Relaxed structures from a DFT study of Sn substituting for Si at the Σ11 (113)[1-10] symmetric tilt grain boundary in fluorite CoSi2

They can include metastable forms and reference structures, such as a clean host or a free molecule. Learned potentials proposed many of the starting structures, and made any amorphous part.

A slab (Co60Si119Sn, net moment 1.2 μB), relaxed in r2SCAN with the first 26 atoms held:
180
Lattice="9.3966 6.233 0 -5.638 6.233 0 0 0 36.9" pbc="T T F"
Si 1.898 6.158 16.86
Si 3.777 12.391 16.86
Si -1.894 6.297 16.988
Si 5.623 6.297 16.988
Co -0.006 2.196 17.152
Co 1.874 8.429 17.152
Si -3.769 4.502 17.34
Si 3.748 4.502 17.34
Si -0.004 4.662 17.339
Si 1.875 10.895 17.339
Co -3.834 6.801 18.39
Co 3.683 6.801 18.39
Co 0.057 6.857 18.439
Co 7.574 6.857 18.439
Si -1.757 2.994 18.504
Si 1.75 2.966 18.503
Si 0.123 9.226 18.504
Si 3.63 9.199 18.503
Si -3.775 4.689 19.567
Si 3.742 4.689 19.567
Si 0.009 4.753 19.599
Si 1.889 10.986 19.599
Si -1.894 6.41 19.857
Si 5.624 6.41 19.857
Si 0.006 0.122 19.954
Si 1.886 6.355 19.954
Si -0.294 3.395 6.491
Si 1.832 9.528 6.495
Sn 1.815 1.637 6.701
Co 0.035 5.613 6.833
Co 7.497 5.579 6.819
Si 0.118 7.908 7.235
Si 7.556 7.88 7.211
Si 3.617 7.984 7.265
Si -1.755 6.142 8.004
Si 5.686 6.133 7.981
Si 1.911 6.224 7.974
Si 9.331 6.217 7.985
Co -1.87 8.384 8.291
Co 5.584 8.373 8.264
Co -0.03 2.231 8.525
Co 1.869 8.467 8.617
Si -3.774 4.383 8.72
Si 3.74 4.39 8.699
Si 0.035 4.465 8.772
Si 1.888 10.706 8.771
Si -1.947 2.719 9.58
Si 1.905 2.718 9.581
Si -0.076 8.966 9.613
Si 3.803 8.976 9.636
Co -1.914 4.999 9.917
Co 1.917 5.004 9.943
Co 5.597 5.016 9.925
Co 3.79 11.246 9.939
Si -1.891 7.28 10.346
Si 5.624 7.286 10.343
Si -0.001 1.029 10.419
Si 1.872 7.231 10.461
Si -0.012 5.571 11.125
Si 7.505 5.578 11.124
Si -3.754 5.572 11.171
Si 3.762 5.573 11.181
Co 1.895 1.591 11.606
Co -0.033 7.816 11.612
Co 3.777 7.83 11.621
Co 7.486 7.823 11.594
Si -1.894 3.874 11.958
Si 1.889 3.874 11.953
Si 5.621 3.873 11.962
Si 3.769 10.119 11.968
Si -0.011 2.161 12.788
Si -1.886 8.396 12.83
Si 1.868 8.394 12.801
Si 5.639 8.397 12.83
Co -0.005 4.465 13.114
Co 1.872 10.701 13.112
Co -3.759 4.454 13.176
Co 3.755 4.45 13.178
Si -3.768 6.715 13.615
Si 0 6.713 13.62
Si 3.751 6.713 13.623
Si 7.518 6.719 13.608
Si -1.875 5.024 14.345
Si 1.865 5.025 14.339
Si 5.641 5.025 14.345
Si 3.744 11.26 14.338
Co -0.006 1.047 14.873
Co -1.882 7.261 14.884
Co 1.874 7.28 14.877
Co 5.639 7.262 14.884
Si 3.761 3.314 15.136
Si -0.01 3.356 15.059
Si 5.642 9.549 15.135
Si 1.869 9.591 15.06
Si 1.945 1.594 16.058
Si -0.082 7.85 16.075
Si 3.826 7.828 16.058
Si 7.437 7.85 16.074
Co -1.856 3.929 16.399
Co 1.845 3.879 16.381
Co 5.661 3.929 16.399
Co 3.725 10.113 16.38
Co 1.869 4.016 20.518
Co -1.876 4.079 20.499
Co 5.641 4.079 20.499
Co 3.748 10.249 20.518
Si 1.879 1.738 20.759
Si -0.006 8 20.758
Si 3.758 7.971 20.759
Si 7.512 8 20.758
Si -0.013 3.454 21.746
Si 3.764 3.459 21.745
Si 1.866 9.686 21.746
Si 5.643 9.692 21.745
Co -0.004 1.18 21.95
Co -1.881 7.415 21.93
Co 1.876 7.413 21.95
Co 5.636 7.415 21.93
Si -1.888 5.171 22.521
Si 1.877 5.164 22.509
Si 5.63 5.171 22.52
Si 3.756 11.397 22.509
Si -3.757 6.849 23.203
Si 3.76 6.849 23.203
Si -0.007 6.862 23.221
Si 7.511 6.862 23.221
Co -3.765 4.593 23.724
Co -0.001 4.602 23.704
Co 3.752 4.594 23.724
Co 1.878 10.835 23.704
Si -0.01 2.302 24.013
Si -1.891 8.521 24.03
Si 1.87 8.535 24.013
Si 5.626 8.521 24.03
Si -1.874 4.028 24.89
Si 1.869 4.01 24.887
Si 5.643 4.028 24.89
Si 3.748 10.243 24.887
Co 1.843 1.705 25.224
Co 3.723 7.938 25.224
Co 0.012 7.977 25.238
Co 7.529 7.976 25.238
Si -3.77 5.706 25.711
Si 0.033 5.729 25.675
Si 3.747 5.706 25.711
Si 7.55 5.729 25.675
Si -1.886 7.408 26.418
Si 5.631 7.408 26.418
Si -0.024 1.168 26.505
Si 1.855 7.401 26.505
Co 1.842 5.126 26.946
Co -1.815 5.177 26.904
Co 5.702 5.177 26.904
Co 3.721 11.359 26.946
Si 1.808 2.825 27.175
Si -1.876 2.876 27.232
Si 0.004 9.109 27.232
Si 3.688 9.058 27.176
Si -3.681 4.613 28.012
Si 3.836 4.613 28.012
Si -0.068 4.552 28.168
Si 1.812 10.785 28.167
Co -1.944 8.6 28.337
Co 5.573 8.6 28.338
Co -0.043 2.3 28.575
Co 1.837 8.533 28.575
Si 0.01 0.061 28.933
Si -1.862 6.332 28.938
Si 1.889 6.294 28.933
Si 5.655 6.332 28.938
Co 1.913 3.968 29.229
Co 3.792 10.201 29.229
Si -0.124 8.048 29.569
Si 7.393 8.047 29.569
Si 1.911 1.696 29.651
Si 3.79 7.928 29.65
Co -3.762 5.688 29.964
Co 3.756 5.688 29.964
Si 3.922 3.506 30.415
Si 5.802 9.739 30.415

A slab (Co60Si119Sn, net moment 2.4 μB), relaxed in r2SCAN with the first 26 atoms held:
180
Lattice="9.3966 6.233 0 -5.638 6.233 0 0 0 36.9" pbc="T T F"
Si 1.898 6.158 16.86
Si 3.777 12.391 16.86
Si -1.894 6.297 16.988
Si 5.623 6.297 16.988
Co -0.006 2.196 17.152
Co 1.874 8.429 17.152
Si -3.769 4.502 17.34
Si 3.748 4.502 17.34
Si -0.004 4.662 17.339
Si 1.875 10.895 17.339
Co -3.834 6.801 18.39
Co 3.683 6.801 18.39
Co 0.057 6.857 18.439
Co 7.574 6.857 18.439
Si -1.757 2.994 18.504
Si 1.75 2.966 18.503
Si 0.123 9.226 18.504
Si 3.63 9.199 18.503
Si -3.775 4.689 19.567
Si 3.742 4.689 19.567
Si 0.009 4.753 19.599
Si 1.889 10.986 19.599
Si -1.894 6.41 19.857
Si 5.624 6.41 19.857
Si 0.006 0.122 19.954
Si 1.886 6.355 19.954
Si -0.05 3.235 6.511
Si 1.83 9.518 6.485
Co 0.04 5.518 6.83
Co 7.455 5.577 6.938
Sn 4.964 5.842 6.935
Si 0.101 7.848 7.205
Si 7.607 7.892 7.226
Si 3.671 8.164 7.228
Si 1.724 1.66 7.26
Si -1.771 6.107 7.968
Si 1.817 6.175 8.03
Si 3.801 12.392 7.967
Co -1.923 8.324 8.242
Co 5.629 8.353 8.31
Co -0.017 2.176 8.624
Co 1.893 8.359 8.572
Si -3.794 4.331 8.734
Si 3.7 4.325 8.766
Si 0.007 4.414 8.785
Si 1.917 10.599 8.824
Si -0.06 8.959 9.545
Si -1.951 2.704 9.613
Si 1.918 2.703 9.612
Si 3.793 8.939 9.655
Co 5.614 5.066 9.793
Co -1.93 4.99 9.902
Co 1.886 4.976 9.969
Co 3.801 11.207 9.976
Si -1.889 7.264 10.33
Si 5.621 7.279 10.366
Si -0.007 0.968 10.477
Si 1.874 7.219 10.478
Si -0.031 5.581 11.13
Si 3.778 5.568 11.14
Si 7.491 5.574 11.1
Si -3.747 5.565 11.186
Co 1.912 1.588 11.619
Co 3.768 7.812 11.647
Co 7.488 7.815 11.627
Co -0.044 7.85 11.579
Si 5.624 3.913 11.878
Si -1.898 3.871 11.965
Si 1.888 3.866 11.984
Si 3.764 10.101 11.986
Si -0.001 2.158 12.799
Si -1.879 8.4 12.832
Si 1.854 8.397 12.796
Si 5.634 8.391 12.834
Co -0.009 4.467 13.115
Co 1.855 10.705 13.097
Co -3.76 4.448 13.185
Co 3.772 4.456 13.152
Si -3.763 6.71 13.626
Si -0.002 6.722 13.595
Si 3.748 6.707 13.638
Si 7.516 6.713 13.63
Si 1.87 5.026 14.332
Si 5.64 5.024 14.341
Si 3.737 11.256 14.337
Si -1.874 5.026 14.351
Co -0.004 1.045 14.876
Co -1.878 7.263 14.882
Co 1.868 7.28 14.876
Co 5.636 7.259 14.891
Si 3.765 3.321 15.126
Si -0.011 3.356 15.062
Si 5.642 9.545 15.14
Si 1.863 9.593 15.053
Si 1.948 1.595 16.059
Si 3.822 7.829 16.058
Si -0.082 7.852 16.073
Si 7.436 7.85 16.077
Co -1.856 3.929 16.402
Co 1.847 3.881 16.377
Co 5.661 3.931 16.399
Co 3.722 10.113 16.379
Co 1.869 4.016 20.517
Co -1.877 4.078 20.499
Co 5.641 4.079 20.499
Co 3.748 10.249 20.518
Si 1.878 1.738 20.76
Si -0.006 8 20.758
Si 3.758 7.971 20.76
Si 7.512 8 20.758
Si -0.013 3.453 21.745
Si 3.764 3.459 21.745
Si 1.866 9.687 21.746
Si 5.643 9.693 21.745
Co -0.004 1.18 21.95
Co -1.882 7.415 21.93
Co 1.876 7.413 21.95
Co 5.636 7.415 21.93
Si -1.888 5.171 22.52
Si 1.877 5.164 22.509
Si 5.63 5.171 22.52
Si 3.756 11.397 22.509
Si -3.758 6.849 23.203
Si 3.76 6.849 23.203
Si -0.007 6.861 23.22
Si 7.511 6.862 23.221
Co -3.765 4.594 23.724
Co -0.001 4.601 23.704
Co 3.753 4.593 23.724
Co 1.878 10.835 23.704
Si -0.01 2.302 24.013
Si -1.891 8.521 24.03
Si 1.869 8.535 24.013
Si 5.626 8.521 24.03
Si -1.874 4.028 24.89
Si 1.869 4.01 24.887
Si 5.643 4.028 24.89
Si 3.748 10.243 24.887
Co 1.843 1.705 25.224
Co 3.723 7.938 25.224
Co 0.012 7.976 25.238
Co 7.529 7.976 25.238
Si -3.77 5.705 25.711
Si 0.033 5.729 25.675
Si 3.747 5.705 25.711
Si 7.55 5.729 25.675
Si -1.886 7.408 26.418
Si 5.631 7.408 26.418
Si -0.024 1.167 26.505
Si 1.855 7.4 26.505
Co 1.842 5.126 26.946
Co -1.815 5.177 26.904
Co 5.702 5.177 26.904
Co 3.721 11.359 26.947
Si 1.808 2.825 27.176
Si -1.876 2.876 27.232
Si 0.004 9.109 27.232
Si 3.687 9.057 27.176
Si -3.681 4.613 28.012
Si 3.836 4.613 28.012
Si -0.068 4.551 28.167
Si 1.812 10.784 28.167
Co -1.944 8.599 28.337
Co 5.573 8.6 28.338
Co -0.043 2.299 28.575
Co 1.837 8.532 28.575
Si 0.01 0.061 28.933
Si -1.862 6.331 28.938
Si 1.89 6.294 28.933
Si 5.656 6.331 28.938
Co 1.912 3.968 29.23
Co 3.792 10.201 29.23
Si -0.124 8.047 29.569
Si 7.393 8.047 29.569
Si 1.911 1.695 29.65
Si 3.79 7.928 29.65
Co -3.761 5.688 29.964
Co 3.756 5.688 29.964
Si 3.923 3.505 30.415
Si 5.802 9.738 30.415

A slab (Co60Si119Sn), relaxed in r2SCAN with the first 26 atoms held:
180
Lattice="9.3966 6.233 0 -5.638 6.233 0 0 0 36.9" pbc="T T F"
Si 1.898 6.158 16.86
Si 3.777 12.391 16.86
Si -1.894 6.297 16.988
Si 5.623 6.297 16.988
Co -0.006 2.196 17.152
Co 1.874 8.429 17.152
Si -3.769 4.502 17.34
Si 3.748 4.502 17.34
Si -0.004 4.662 17.339
Si 1.875 10.895 17.339
Co -3.834 6.801 18.39
Co 3.683 6.801 18.39
Co 0.057 6.857 18.439
Co 7.574 6.857 18.439
Si -1.757 2.994 18.504
Si 1.75 2.966 18.503
Si 0.123 9.226 18.504
Si 3.63 9.199 18.503
Si -3.775 4.689 19.567
Si 3.742 4.689 19.567
Si 0.009 4.753 19.599
Si 1.889 10.986 19.599
Si -1.894 6.41 19.857
Si 5.624 6.41 19.857
Si 0.006 0.122 19.954
Si 1.886 6.355 19.954
Sn 1.676 9.821 6.038
Si 0.125 3.347 6.485
Co 0.067 5.607 6.843
Co 7.324 5.943 6.99
Si -1.653 1.904 7.139
Si 1.741 1.693 7.298
Si 0.029 7.857 7.281
Si 3.704 7.928 7.288
Si -0.018 0.047 7.949
Si 5.39 5.999 7.972
Si -1.799 6.147 7.968
Si 1.887 6.211 8.005
Co 5.701 8.273 8.179
Co -1.924 8.375 8.307
Co 1.903 8.486 8.436
Co 0.011 2.307 8.654
Si -3.756 4.318 8.681
Si 3.725 4.38 8.746
Si 1.844 10.757 8.746
Si 0.025 4.52 8.777
Si -1.957 2.714 9.609
Si -0.036 8.964 9.589
Si 3.827 8.957 9.582
Si 1.946 2.751 9.662
Co -1.936 4.993 9.91
Co 3.812 11.22 9.874
Co 1.902 5.04 9.966
Co 5.583 4.986 9.999
Si 5.63 7.257 10.335
Si 0.003 0.99 10.441
Si -1.886 7.27 10.353
Si 1.876 7.304 10.393
Si -0.024 5.58 11.132
Si 7.52 5.554 11.11
Si -3.763 5.574 11.167
Si 3.747 5.581 11.203
Co 1.901 1.587 11.63
Co -0.021 7.819 11.594
Co 3.775 7.845 11.585
Co 7.487 7.802 11.599
Si 3.766 10.126 11.937
Si -1.897 3.867 11.958
Si 1.89 3.88 11.982
Si 5.623 3.858 11.991
Si -0.012 2.155 12.797
Si -1.875 8.396 12.833
Si 1.876 8.394 12.789
Si 5.633 8.39 12.822
Co -0.012 4.462 13.114
Co 1.884 10.701 13.114
Co -3.764 4.45 13.165
Co 3.754 4.453 13.195
Si -3.765 6.711 13.627
Si 0.002 6.716 13.608
Si 3.752 6.725 13.603
Si 7.517 6.714 13.618
Si -1.879 5.024 14.343
Si 1.861 5.03 14.342
Si 5.646 5.027 14.348
Si 3.75 11.259 14.338
Co -0.007 1.047 14.877
Co -1.877 7.259 14.886
Co 1.876 7.282 14.873
Co 5.637 7.264 14.884
Si 3.762 3.31 15.144
Si -0.013 3.355 15.062
Si 5.64 9.549 15.13
Si 1.871 9.589 15.058
Si 1.947 1.595 16.058
Si -0.08 7.849 16.076
Si 3.825 7.828 16.056
Si 7.434 7.851 16.076
Co -1.857 3.93 16.398
Co 1.844 3.88 16.382
Co 5.662 3.929 16.4
Co 3.724 10.113 16.381
Co 1.869 4.016 20.518
Co -1.876 4.078 20.499
Co 5.641 4.078 20.499
Co 3.748 10.249 20.518
Si 1.878 1.738 20.76
Si -0.006 7.999 20.758
Si 3.758 7.971 20.759
Si 7.512 7.999 20.758
Si -0.013 3.453 21.745
Si 3.764 3.459 21.744
Si 1.867 9.686 21.745
Si 5.643 9.692 21.745
Co -1.882 7.415 21.93
Co 1.876 7.413 21.95
Co 5.636 7.415 21.93
Co -0.004 1.18 21.95
Si -1.888 5.171 22.521
Si 1.877 5.163 22.51
Si 5.63 5.171 22.521
Si 3.756 11.396 22.51
Si -3.757 6.849 23.204
Si 3.76 6.848 23.203
Si -0.007 6.861 23.221
Si 7.511 6.861 23.221
Co -3.765 4.593 23.724
Co -0.002 4.601 23.704
Co 3.753 4.593 23.724
Co 1.878 10.834 23.704
Si -0.01 2.302 24.013
Si -1.891 8.521 24.03
Si 1.869 8.535 24.013
Si 5.626 8.521 24.03
Si -1.875 4.027 24.89
Si 1.869 4.009 24.886
Si 5.643 4.028 24.89
Si 3.748 10.242 24.887
Co 1.843 1.705 25.225
Co 3.723 7.938 25.225
Co 0.012 7.976 25.238
Co 7.529 7.976 25.238
Si -3.77 5.705 25.712
Si 0.033 5.728 25.675
Si 3.747 5.705 25.711
Si 7.55 5.728 25.675
Si -1.886 7.407 26.418
Si 5.631 7.407 26.418
Si -0.024 1.166 26.504
Si 1.855 7.399 26.504
Co 1.842 5.125 26.945
Co -1.815 5.177 26.905
Co 5.702 5.177 26.905
Co 3.722 11.358 26.945
Si 1.807 2.823 27.177
Si -1.876 2.875 27.232
Si 0.004 9.108 27.232
Si 3.686 9.056 27.177
Si -3.681 4.614 28.016
Si 3.836 4.614 28.016
Si -0.068 4.549 28.166
Si 1.812 10.782 28.166
Co -1.945 8.6 28.337
Co 5.573 8.6 28.337
Co -0.043 2.296 28.575
Co 1.836 8.529 28.575
Si 0.014 0.059 28.932
Si -1.862 6.332 28.939
Si 1.893 6.292 28.932
Si 5.655 6.332 28.939
Co 1.911 3.969 29.23
Co 3.791 10.202 29.231
Si -0.125 8.045 29.568
Si 7.393 8.045 29.568
Si 1.913 1.697 29.657
Si 3.792 7.93 29.657
Co -3.76 5.688 29.97
Co 3.758 5.688 29.97
Si 3.921 3.502 30.417
Si 5.8 9.736 30.417

A slab (Co60Si119Sn, net moment 1.2 μB), relaxed in r2SCAN with the first 26 atoms held:
180
Lattice="9.3966 6.233 0 -5.638 6.233 0 0 0 36.9" pbc="T T F"
Si 1.898 6.158 16.86
Si 3.777 12.391 16.86
Si -1.894 6.297 16.988
Si 5.623 6.297 16.988
Co -0.006 2.196 17.152
Co 1.874 8.429 17.152
Si -3.769 4.502 17.34
Si 3.748 4.502 17.34
Si -0.004 4.662 17.339
Si 1.875 10.895 17.339
Co -3.834 6.801 18.39
Co 3.683 6.801 18.39
Co 0.057 6.857 18.439
Co 7.574 6.857 18.439
Si -1.757 2.994 18.504
Si 1.75 2.966 18.503
Si 0.123 9.226 18.504
Si 3.63 9.199 18.503
Si -3.775 4.689 19.567
Si 3.742 4.689 19.567
Si 0.009 4.753 19.599
Si 1.889 10.986 19.599
Si -1.894 6.41 19.857
Si 5.624 6.41 19.857
Si 0.006 0.122 19.954
Si 1.886 6.355 19.954
Si -0.049 3.237 6.51
Si 1.828 9.521 6.486
Co 0.038 5.519 6.83
Co 7.455 5.579 6.938
Sn 4.964 5.844 6.937
Si 0.1 7.849 7.206
Si 7.608 7.894 7.226
Si 3.671 8.167 7.227
Si 1.725 1.662 7.259
Si -1.771 6.108 7.968
Si 1.815 6.176 8.03
Si 3.8 12.392 7.967
Co -1.923 8.325 8.243
Co 5.629 8.354 8.31
Co -0.016 2.177 8.624
Co 1.893 8.36 8.572
Si -3.793 4.333 8.734
Si 3.7 4.326 8.766
Si 0.007 4.415 8.785
Si 1.917 10.601 8.824
Si -0.06 8.96 9.545
Si -1.95 2.705 9.613
Si 1.918 2.704 9.613
Si 3.793 8.94 9.656
Co 5.615 5.066 9.794
Co -1.93 4.992 9.903
Co 1.887 4.977 9.97
Co 3.801 11.208 9.976
Si -1.889 7.265 10.33
Si 5.621 7.28 10.366
Si -0.007 0.969 10.477
Si 1.874 7.22 10.478
Si -0.031 5.581 11.13
Si 3.779 5.569 11.141
Si 7.491 5.575 11.1
Si -3.746 5.565 11.186
Co 1.912 1.589 11.619
Co 3.768 7.813 11.647
Co 7.489 7.816 11.627
Co -0.044 7.851 11.579
Si 5.624 3.913 11.879
Si -1.897 3.872 11.965
Si 1.888 3.866 11.984
Si 3.764 10.101 11.986
Si -0.001 2.159 12.8
Si -1.878 8.401 12.833
Si 1.854 8.398 12.796
Si 5.634 8.391 12.834
Co -0.009 4.467 13.116
Co 1.856 10.705 13.097
Co -3.759 4.449 13.185
Co 3.772 4.457 13.152
Si -3.763 6.71 13.626
Si -0.002 6.723 13.595
Si 3.748 6.708 13.637
Si 7.516 6.713 13.63
Si 1.871 5.026 14.332
Si 5.64 5.024 14.341
Si 3.737 11.256 14.338
Si -1.874 5.026 14.351
Co -0.004 1.045 14.876
Co -1.878 7.264 14.883
Co 1.868 7.28 14.876
Co 5.636 7.26 14.891
Si 3.765 3.321 15.126
Si -0.011 3.356 15.062
Si 5.643 9.546 15.14
Si 1.863 9.593 15.054
Si 1.948 1.595 16.059
Si 3.822 7.829 16.059
Si -0.082 7.852 16.073
Si 7.437 7.85 16.077
Co -1.856 3.929 16.402
Co 1.847 3.881 16.377
Co 5.661 3.931 16.399
Co 3.722 10.113 16.379
Co 1.869 4.016 20.517
Co -1.877 4.078 20.499
Co 5.641 4.079 20.499
Co 3.748 10.249 20.517
Si 1.878 1.738 20.76
Si -0.006 8 20.758
Si 3.758 7.971 20.76
Si 7.512 8 20.758
Si -0.013 3.453 21.745
Si 3.764 3.459 21.744
Si 1.866 9.686 21.745
Si 5.643 9.693 21.745
Co -0.004 1.18 21.95
Co -1.882 7.415 21.93
Co 1.876 7.413 21.95
Co 5.636 7.415 21.93
Si -1.888 5.171 22.52
Si 1.877 5.164 22.509
Si 5.63 5.171 22.52
Si 3.756 11.397 22.509
Si -3.757 6.849 23.203
Si 3.76 6.849 23.203
Si -0.007 6.861 23.22
Si 7.511 6.861 23.221
Co -3.765 4.594 23.724
Co -0.002 4.601 23.704
Co 3.753 4.593 23.724
Co 1.878 10.834 23.704
Si -0.01 2.301 24.013
Si -1.891 8.521 24.03
Si 1.869 8.535 24.013
Si 5.626 8.521 24.03
Si -1.874 4.028 24.89
Si 1.869 4.01 24.886
Si 5.643 4.027 24.89
Si 3.748 10.243 24.887
Co 1.844 1.705 25.225
Co 3.723 7.938 25.225
Co 0.012 7.976 25.238
Co 7.529 7.976 25.238
Si -3.77 5.705 25.712
Si 0.033 5.728 25.675
Si 3.747 5.705 25.711
Si 7.55 5.729 25.675
Si -1.886 7.407 26.418
Si 5.631 7.408 26.418
Si -0.024 1.167 26.504
Si 1.855 7.399 26.504
Co 1.842 5.126 26.945
Co -1.815 5.177 26.904
Co 5.702 5.177 26.904
Co 3.721 11.359 26.945
Si 1.808 2.824 27.177
Si -1.876 2.875 27.232
Si 0.004 9.108 27.232
Si 3.687 9.057 27.177
Si -3.681 4.613 28.015
Si 3.836 4.614 28.015
Si -0.068 4.55 28.167
Si 1.812 10.783 28.167
Co -1.944 8.599 28.337
Co 5.573 8.599 28.337
Co -0.043 2.297 28.575
Co 1.836 8.53 28.575
Si 0.012 0.059 28.933
Si -1.862 6.331 28.939
Si 1.891 6.292 28.933
Si 5.655 6.331 28.939
Co 1.912 3.968 29.231
Co 3.792 10.201 29.231
Si -0.124 8.045 29.567
Si 7.394 8.045 29.567
Si 1.912 1.696 29.654
Si 3.791 7.929 29.654
Co -3.76 5.688 29.97
Co 3.757 5.688 29.969
Si 3.923 3.504 30.416
Si 5.802 9.737 30.416
